Relaxed surfaces of Mn2Ni3Ga (C2/m)

Miller indices refer to the conventional cell with roughly a = 12.7 Å, b = 5.5 Å, c = 4.2 Å, beta = 99.7°. A slab's termination, or an adsorbate's site, needn't be the most stable one. Unless it was free, the lattice is the bulk crystal's, which may come from another functional.

A (100) slab (4 Ga, 8 Mn and 12 Ni atoms, net moment 35.3 μB), relaxed in RPBE:
24
Lattice="4.2806 0 0 0 5.6014 0 0 0 24.8882" pbc="T T F"
Ga 2.102 2.801 7.028
Mn 2.093 0 7.101
Ni 4.24 1.462 7.265
Ni 4.24 4.14 7.265
Mn 4.166 0 9.236
Ni 2.046 1.39 9.251
Mn 4.172 2.801 9.315
Ni 2.046 4.211 9.251
Mn 1.828 0 11.357
Ni 3.964 1.384 11.398
Ga 1.824 2.801 11.363
Ni 3.964 4.218 11.398
Ga 3.628 0 13.526
Ni 1.488 1.417 13.49
Mn 3.624 2.801 13.531
Ni 1.488 4.185 13.49
Mn 1.28 0 15.573
Ni 3.406 1.411 15.638
Ni 3.406 4.191 15.638
Mn 1.286 2.801 15.653
Ni 1.212 1.339 17.623
Ni 1.212 4.262 17.623
Mn 3.359 2.801 17.788
Ga 3.35 0 17.86

A (100) slab with C added as an adsorbate (1 C, 8 Ga, 16 Mn and 24 Ni atoms, net moment 68.5 μB), relaxed in RPBE with the first 24 atoms held:
49
Lattice="4.2806 5.6014 0 -4.2806 5.6014 0 0 0 24.8882" pbc="T T F"
Ga 2.102 2.801 5.778
Ga 2.102 8.402 5.778
Mn -2.187 5.601 5.851
Mn 2.093 5.601 5.851
Ni -0.04 1.462 6.015
Ni -0.04 4.14 6.015
Ni -0.04 7.063 6.015
Ni -0.04 9.741 6.015
Ni -2.235 4.211 8.001
Ni 2.046 4.211 8.001
Mn -0.114 5.601 7.986
Mn 4.166 5.601 7.986
Ni -2.235 6.991 8.001
Ni 2.046 6.991 8.001
Mn -0.109 2.801 8.065
Mn -0.109 8.402 8.065
Ni -0.317 1.384 10.148
Ga 1.824 2.801 10.113
Ni -0.317 4.218 10.148
Mn -2.452 5.601 10.107
Mn 1.828 5.601 10.107
Ni -0.317 6.985 10.148
Ga 1.824 8.402 10.113
Ni -0.317 9.819 10.148
Ni -2.775 4.188 12.225
Ni 1.506 7.015 12.225
Mn -0.63 2.801 12.281
Ni 1.502 4.171 12.279
Ga -0.632 5.603 12.264
Ga 3.649 5.6 12.264
Ni -2.779 7.032 12.279
Mn -0.639 8.402 12.275
Mn -2.929 5.569 14.325
Mn 1.352 5.634 14.325
Ni -0.792 1.407 14.362
Ni -0.792 4.194 14.362
Ni -0.803 7.009 14.366
Mn 1.365 8.402 14.358
Ni -0.803 9.795 14.366
Mn 1.359 2.801 14.536
Ni -2.888 4.118 16.369
Ni 1.392 7.085 16.369
Mn -0.633 2.801 16.533
Ni 1.403 4.6 16.502
Ni -2.878 6.602 16.502
Mn -0.869 8.402 16.533
C 1.379 2.801 16.621
Ga -0.743 5.595 16.599
Ga 3.538 5.608 16.599

A (100) slab with O added as an adsorbate (8 Ga, 16 Mn, 24 Ni and 1 O atoms, net moment 70.3 μB), relaxed in RPBE with the first 24 atoms held:
49
Lattice="4.2806 5.6014 0 -4.2806 5.6014 0 0 0 24.8882" pbc="T T F"
Ga 2.102 2.801 5.778
Ga 2.102 8.402 5.778
Mn -2.187 5.601 5.851
Mn 2.093 5.601 5.851
Ni -0.04 1.462 6.015
Ni -0.04 4.14 6.015
Ni -0.04 7.063 6.015
Ni -0.04 9.741 6.015
Ni -2.235 4.211 8.001
Ni 2.046 4.211 8.001
Mn -0.114 5.601 7.986
Mn 4.166 5.601 7.986
Ni -2.235 6.991 8.001
Ni 2.046 6.991 8.001
Mn -0.109 2.801 8.065
Mn -0.109 8.402 8.065
Ni -0.317 1.384 10.148
Ga 1.824 2.801 10.113
Ni -0.317 4.218 10.148
Mn -2.452 5.601 10.107
Mn 1.828 5.601 10.107
Ni -0.317 6.985 10.148
Ga 1.824 8.402 10.113
Ni -0.317 9.819 10.148
Ni -2.785 4.186 12.231
Ni 1.496 7.017 12.231
Mn -0.651 2.801 12.277
Ni 1.49 4.189 12.252
Ga -0.648 5.605 12.286
Ga 3.633 5.598 12.286
Ni -2.79 7.014 12.252
Mn -0.648 8.402 12.283
Mn -2.953 5.569 14.325
Mn 1.328 5.633 14.325
Ni -0.809 1.427 14.392
Mn 1.331 2.801 14.398
Ni -0.809 4.174 14.392
Ni -0.84 7.031 14.4
Mn 1.336 8.402 14.383
Ni -0.84 9.773 14.4
Ni -2.982 4.16 16.372
Ni 1.301 4.476 16.431
Ni -2.98 6.727 16.431
Ni 1.299 7.043 16.372
Ga -0.84 5.599 16.538
Ga 3.44 5.604 16.538
Mn -0.711 2.801 16.651
Mn -0.962 8.402 16.662
O 1.296 2.801 17.33

A (100) slab with O added as an adsorbate (8 Ga, 16 Mn, 24 Ni and 1 O atoms, net moment 70.1 μB), relaxed in RPBE with the first 24 atoms held:
49
Lattice="4.2806 5.6014 0 -4.2806 5.6014 0 0 0 24.8882" pbc="T T F"
Ga 2.102 2.801 5.778
Ga 2.102 8.402 5.778
Mn -2.187 5.601 5.851
Mn 2.093 5.601 5.851
Ni -0.04 1.462 6.015
Ni -0.04 4.14 6.015
Ni -0.04 7.063 6.015
Ni -0.04 9.741 6.015
Ni -2.235 4.211 8.001
Ni 2.046 4.211 8.001
Mn -0.114 5.601 7.986
Mn 4.166 5.601 7.986
Ni -2.235 6.991 8.001
Ni 2.046 6.991 8.001
Mn -0.109 2.801 8.065
Mn -0.109 8.402 8.065
Ni -0.317 1.384 10.148
Ga 1.824 2.801 10.113
Ni -0.317 4.218 10.148
Mn -2.452 5.601 10.107
Mn 1.828 5.601 10.107
Ni -0.317 6.985 10.148
Ga 1.824 8.402 10.113
Ni -0.317 9.819 10.148
Ni -2.776 4.196 12.246
Ni 1.503 4.179 12.236
Ni -2.777 7.007 12.247
Ni 1.494 7.018 12.229
Mn -0.629 2.798 12.279
Ga -0.628 5.599 12.282
Ga 3.649 5.603 12.278
Mn -0.63 8.403 12.288
Mn 1.449 5.598 14.304
Ni -0.704 1.408 14.381
Mn 1.452 2.785 14.399
Ni -0.693 4.173 14.4
Mn -2.832 5.607 14.365
Ni -0.711 7.013 14.405
Mn 1.464 8.398 14.372
Ni -0.685 9.798 14.394
Ni 1.526 6.948 16.331
Ni -2.687 4.203 16.364
Ni 1.549 4.272 16.351
Ni -2.602 6.98 16.469
Mn -0.554 8.409 16.531
Mn -0.579 2.791 16.584
Ga -0.561 5.581 16.586
Ga 3.655 5.515 16.662
O 0.146 1.422 17.646

A (100) slab (8 Ga, 16 Mn and 24 Ni atoms, net moment 70.8 μB), relaxed in RPBE with the first 24 atoms held:
48
Lattice="4.2806 5.6014 0 -4.2806 5.6014 0 0 0 24.8882" pbc="T T F"
Ga 2.102 2.801 5.778
Ga 2.102 8.402 5.778
Mn -2.187 5.601 5.851
Mn 2.093 5.601 5.851
Ni -0.04 1.462 6.015
Ni -0.04 4.14 6.015
Ni -0.04 7.063 6.015
Ni -0.04 9.741 6.015
Ni -2.235 4.211 8.001
Ni 2.046 4.211 8.001
Mn -0.114 5.601 7.986
Mn 4.166 5.601 7.986
Ni -2.235 6.991 8.001
Ni 2.046 6.991 8.001
Mn -0.109 2.801 8.065
Mn -0.109 8.402 8.065
Ni -0.317 1.384 10.148
Ga 1.824 2.801 10.113
Ni -0.317 4.218 10.148
Mn -2.452 5.601 10.107
Mn 1.828 5.601 10.107
Ni -0.317 6.985 10.148
Ga 1.824 8.402 10.113
Ni -0.317 9.819 10.148
Ni -2.78 4.185 12.242
Ni 1.5 4.185 12.241
Ni -2.78 7.017 12.241
Ni 1.5 7.018 12.242
Mn -0.644 2.801 12.282
Ga -0.64 5.602 12.277
Ga 3.641 5.601 12.277
Mn -0.643 8.402 12.283
Mn -2.958 5.601 14.327
Mn 1.323 5.602 14.326
Ni -0.828 1.41 14.392
Mn 1.33 2.801 14.406
Ni -0.828 4.192 14.392
Ni -0.829 7.011 14.393
Mn 1.329 8.402 14.409
Ni -0.829 9.793 14.393
Ni -2.997 4.265 16.379
Ni 1.284 4.262 16.378
Ni -2.996 6.941 16.378
Ni 1.284 6.938 16.379
Mn -0.849 2.801 16.54
Mn -0.854 8.402 16.541
Ga -0.857 5.601 16.619
Ga 3.423 5.602 16.619
